Relaxed structures from a DFT study of SiH2Cl2 adsorbed on Si(100)-(2×1), with one OH and one H on each dimer, and every OH on the same side of the row

They can include metastable forms and reference structures, such as a clean host or a free molecule. Learned potentials proposed many of the starting structures, and made any amorphous part.

A slab (Cl2H26O4Si57), relaxed in r2SCAN+rVV10 with the first 32 atoms held:
89
Lattice="10.8715 0 0 0 10.8715 0 0 0 32" pbc="T T F"
H 0.806 0.806 5.006
H 6.239 0.804 5
H 1.912 1.912 5.006
H 7.35 1.914 5
H 3.524 3.524 5.006
H 8.957 3.522 5
H 4.63 4.63 5.006
H 10.068 4.632 5
H 0.804 6.239 5
H 6.242 6.242 5.006
H 7.348 7.348 5.006
H 1.914 7.35 5
H 3.522 8.957 5
H 8.959 8.959 5.006
H 4.632 10.068 5
H 10.066 10.066 5.006
Si 0 0 5.928
Si 5.436 0 5.928
Si 2.718 2.718 5.928
Si 8.154 2.718 5.928
Si 0 5.436 5.928
Si 5.436 5.436 5.928
Si 2.718 8.154 5.928
Si 8.154 8.154 5.928
Si 4.077 1.359 7.287
Si 9.513 1.359 7.287
Si 1.359 4.077 7.287
Si 6.795 4.077 7.287
Si 4.077 6.795 7.287
Si 9.513 6.795 7.287
Si 1.359 9.513 7.287
Si 6.795 9.513 7.287
Si 8.133 0.025 8.644
Si 5.46 2.704 8.644
Si 10.848 2.739 8.644
Si 8.169 5.41 8.644
Si 2.697 5.461 8.645
Si 0.029 8.136 8.642
Si 5.411 8.175 8.644
Si 2.735 10.845 8.644
Si 1.35 1.349 9.922
Si 4.083 4.088 9.927
Si 6.78 6.784 9.923
Si 9.524 9.52 9.917
Si 6.799 1.368 10.077
Si 9.507 4.072 10.079
Si 1.367 6.802 10.082
Si 4.071 9.507 10.081
Si 2.74 2.693 11.215
Si 8.182 8.126 11.204
Si 10.868 0.001 11.267
Si 5.425 5.444 11.28
Si 5.438 0.001 11.456
Si 8.155 2.716 11.493
Si 0.004 5.433 11.457
Si 2.725 8.149 11.502
Si 6.882 9.425 12.645
Si 4.018 1.421 12.723
Si 1.437 3.986 12.662
Si 6.726 4.146 12.743
Si 9.452 6.853 12.715
Si 1.293 9.581 12.743
Si 9.573 1.289 12.771
Si 4.133 6.727 12.802
Si 2.215 0.518 13.935
Si 0.512 2.242 13.948
Si 4.932 3.214 13.947
Si 7.662 5.942 13.944
Si 5.977 7.681 13.935
Si 10.368 8.642 13.937
Si 8.628 10.324 13.932
Si 3.177 4.884 13.958
H 2.594 0.181 15.343
H 5.288 2.835 15.349
H 8.035 5.593 15.347
H 10.709 8.257 15.338
O 0.08 2.719 15.478
O 2.507 5.117 15.462
O 5.615 8.242 15.468
H 2.884 8.293 15.471
O 7.987 10.587 15.455
H 6.236 8.91 15.79
H 0.638 3.408 15.857
H 8.543 0.179 16.088
H 3.039 5.532 16.155
Si 3.185 8.634 16.871
H 4.145 9.717 17.106
Cl 3.824 6.929 17.846
Cl 1.425 9.204 17.761

A slab (Cl2H26O4Si57), relaxed in r2SCAN+rVV10 with the first 32 atoms held:
89
Lattice="10.8715 0 0 0 10.8715 0 0 0 32" pbc="T T F"
H 0.806 0.806 5.006
H 6.239 0.804 5
H 1.912 1.912 5.006
H 7.35 1.914 5
H 3.524 3.524 5.006
H 8.957 3.522 5
H 4.63 4.63 5.006
H 10.068 4.632 5
H 0.804 6.239 5
H 6.242 6.242 5.006
H 7.348 7.348 5.006
H 1.914 7.35 5
H 3.522 8.957 5
H 8.959 8.959 5.006
H 4.632 10.068 5
H 10.066 10.066 5.006
Si 0 0 5.928
Si 5.436 0 5.928
Si 2.718 2.718 5.928
Si 8.154 2.718 5.928
Si 0 5.436 5.928
Si 5.436 5.436 5.928
Si 2.718 8.154 5.928
Si 8.154 8.154 5.928
Si 4.077 1.359 7.287
Si 9.513 1.359 7.287
Si 1.359 4.077 7.287
Si 6.795 4.077 7.287
Si 4.077 6.795 7.287
Si 9.513 6.795 7.287
Si 1.359 9.513 7.287
Si 6.795 9.513 7.287
Si 8.132 0.024 8.645
Si 5.463 2.698 8.642
Si 10.848 2.74 8.644
Si 8.172 5.411 8.644
Si 2.696 5.46 8.643
Si 0.022 8.138 8.644
Si 5.413 8.176 8.643
Si 2.735 10.847 8.644
Si 1.349 1.352 9.923
Si 4.084 4.082 9.916
Si 6.788 6.79 9.922
Si 9.515 9.521 9.927
Si 6.802 1.366 10.081
Si 9.508 4.071 10.081
Si 1.36 6.8 10.076
Si 4.075 9.511 10.078
Si 2.74 2.696 11.215
Si 8.169 8.135 11.227
Si 10.866 0.003 11.269
Si 5.435 5.433 11.255
Si 5.442 0 11.463
Si 8.161 2.713 11.498
Si 0.001 5.434 11.462
Si 2.721 8.15 11.482
Si 4.019 1.422 12.719
Si 1.442 3.993 12.668
Si 6.728 4.147 12.737
Si 4.139 6.722 12.749
Si 9.448 6.852 12.726
Si 6.868 9.43 12.687
Si 1.297 9.579 12.733
Si 9.577 1.288 12.783
Si 2.231 0.5 13.938
Si 0.541 2.229 13.938
Si 4.932 3.216 13.938
Si 3.197 4.904 13.935
Si 7.645 5.951 13.941
Si 5.937 7.667 13.945
Si 10.379 8.642 13.937
Si 8.638 10.32 13.951
H 2.598 0.145 15.342
H 5.282 2.844 15.34
H 8.007 5.606 15.347
H 10.732 8.277 15.345
O 0.146 2.717 15.485
H 8.289 2.92 15.502
O 2.582 5.206 15.456
O 5.46 8.105 15.474
O 8.045 10.582 15.493
H 0.685 3.433 15.844
H 6.01 8.768 15.905
H 3.137 5.708 16.061
H 8.694 10.763 16.18
Si 8.582 2.762 16.935
H 9.359 1.563 17.288
Cl 9.53 4.418 17.678
Cl 6.784 2.593 17.911

A slab (Cl2H26O4Si57), relaxed in r2SCAN+rVV10 with the first 32 atoms held:
89
Lattice="10.8715 0 0 0 10.8715 0 0 0 32" pbc="T T F"
H 0.806 0.806 5.006
H 6.239 0.804 5
H 1.912 1.912 5.006
H 7.35 1.914 5
H 3.524 3.524 5.006
H 8.957 3.522 5
H 4.63 4.63 5.006
H 10.068 4.632 5
H 0.804 6.239 5
H 6.242 6.242 5.006
H 7.348 7.348 5.006
H 1.914 7.35 5
H 3.522 8.957 5
H 8.959 8.959 5.006
H 4.632 10.068 5
H 10.066 10.066 5.006
Si 0 0 5.928
Si 5.436 0 5.928
Si 2.718 2.718 5.928
Si 8.154 2.718 5.928
Si 0 5.436 5.928
Si 5.436 5.436 5.928
Si 2.718 8.154 5.928
Si 8.154 8.154 5.928
Si 4.077 1.359 7.287
Si 9.513 1.359 7.287
Si 1.359 4.077 7.287
Si 6.795 4.077 7.287
Si 4.077 6.795 7.287
Si 9.513 6.795 7.287
Si 1.359 9.513 7.287
Si 6.795 9.513 7.287
Si 8.13 0.022 8.644
Si 5.451 2.696 8.645
Si 10.851 2.742 8.643
Si 8.18 5.418 8.642
Si 2.695 5.458 8.646
Si 0.021 8.127 8.644
Si 5.413 8.177 8.643
Si 2.741 10.854 8.643
Si 1.364 1.367 9.923
Si 4.066 4.071 9.93
Si 6.798 6.798 9.919
Si 9.507 9.505 9.919
Si 6.79 1.358 10.077
Si 9.521 4.086 10.078
Si 1.357 6.791 10.084
Si 4.076 9.514 10.077
Si 5.455 5.417 11.227
Si 0.02 10.849 11.219
Si 2.71 2.719 11.271
Si 8.152 8.15 11.254
Si 8.16 2.721 11.456
Si 0.01 5.431 11.498
Si 2.721 8.15 11.472
Si 5.433 10.868 11.479
Si 9.591 1.278 12.665
Si 4.008 1.42 12.735
Si 6.741 4.137 12.722
Si 4.157 6.708 12.691
Si 9.445 6.864 12.736
Si 6.854 9.443 12.742
Si 1.298 9.578 12.729
Si 1.424 4.006 12.786
Si 4.955 3.206 13.935
Si 7.651 5.936 13.94
Si 5.919 7.631 13.943
Si 10.35 8.684 13.922
Si 8.65 10.401 13.928
Si 2.214 0.499 13.95
Si 0.465 2.178 13.954
Si 3.262 4.929 13.954
H 5.324 2.849 15.338
H 8.009 5.564 15.345
H 10.687 8.364 15.342
H 2.574 0.124 15.352
O 10.676 2.442 15.457
O 2.869 5.363 15.511
H 0.229 5.806 15.547
O 5.334 7.96 15.469
O 8.194 10.847 15.463
H 8.745 0.656 15.867
H 3.403 6.066 15.9
H 5.866 8.539 16.023
H 0.321 2.909 16.127
Si 0.233 6.093 16.989
H 9.797 6.566 17.477
Cl 1.621 7.506 17.496
Cl 0.663 4.35 17.999

A slab (Cl2H26O4Si57), relaxed in r2SCAN+rVV10 with the first 32 atoms held:
89
Lattice="10.8715 0 0 0 10.8715 0 0 0 32" pbc="T T F"
H 0.806 0.806 5.006
H 6.239 0.804 5
H 1.912 1.912 5.006
H 7.35 1.914 5
H 3.524 3.524 5.006
H 8.957 3.522 5
H 4.63 4.63 5.006
H 10.068 4.632 5
H 0.804 6.239 5
H 6.242 6.242 5.006
H 7.348 7.348 5.006
H 1.914 7.35 5
H 3.522 8.957 5
H 8.959 8.959 5.006
H 4.632 10.068 5
H 10.066 10.066 5.006
Si 0 0 5.928
Si 5.436 0 5.928
Si 2.718 2.718 5.928
Si 8.154 2.718 5.928
Si 0 5.436 5.928
Si 5.436 5.436 5.928
Si 2.718 8.154 5.928
Si 8.154 8.154 5.928
Si 4.077 1.359 7.287
Si 9.513 1.359 7.287
Si 1.359 4.077 7.287
Si 6.795 4.077 7.287
Si 4.077 6.795 7.287
Si 9.513 6.795 7.287
Si 1.359 9.513 7.287
Si 6.795 9.513 7.287
Si 8.132 0.024 8.643
Si 5.459 2.702 8.644
Si 10.849 2.74 8.643
Si 8.171 5.411 8.644
Si 2.697 5.46 8.645
Si 0.028 8.134 8.642
Si 5.412 8.175 8.644
Si 2.737 10.846 8.644
Si 1.353 1.353 9.922
Si 4.08 4.085 9.927
Si 6.784 6.787 9.923
Si 9.52 9.518 9.917
Si 6.797 1.365 10.076
Si 9.511 4.075 10.078
Si 1.367 6.801 10.082
Si 4.072 9.506 10.081
Si 2.735 2.698 11.226
Si 8.178 8.13 11.215
Si 5.43 5.439 11.27
Si 0 10.868 11.257
Si 8.159 2.715 11.483
Si 0.006 5.435 11.464
Si 2.725 8.148 11.499
Si 5.437 10.87 11.461
Si 4.013 1.414 12.725
Si 1.433 3.992 12.684
Si 6.734 4.145 12.734
Si 9.455 6.857 12.721
Si 6.879 9.429 12.665
Si 1.293 9.582 12.738
Si 9.576 1.286 12.752
Si 4.141 6.723 12.787
Si 2.212 0.512 13.943
Si 0.505 2.23 13.946
Si 4.946 3.203 13.935
Si 7.666 5.938 13.941
Si 5.976 7.669 13.938
Si 10.369 8.652 13.94
Si 8.632 10.339 13.935
Si 3.203 4.878 13.951
H 2.578 0.163 15.348
H 5.296 2.841 15.344
H 8.033 5.582 15.345
H 10.718 8.283 15.343
O 0.032 2.677 15.475
O 2.608 5.127 15.495
O 5.58 8.168 15.481
H 2.847 8.297 15.52
O 8.012 10.639 15.455
H 6.118 8.887 15.835
H 0.581 3.348 15.896
H 8.566 0.262 16.065
H 3.26 5.255 16.192
Si 3.153 8.105 16.946
H 3.977 6.927 17.262
Cl 4.042 9.774 17.733
Cl 1.368 7.836 17.924
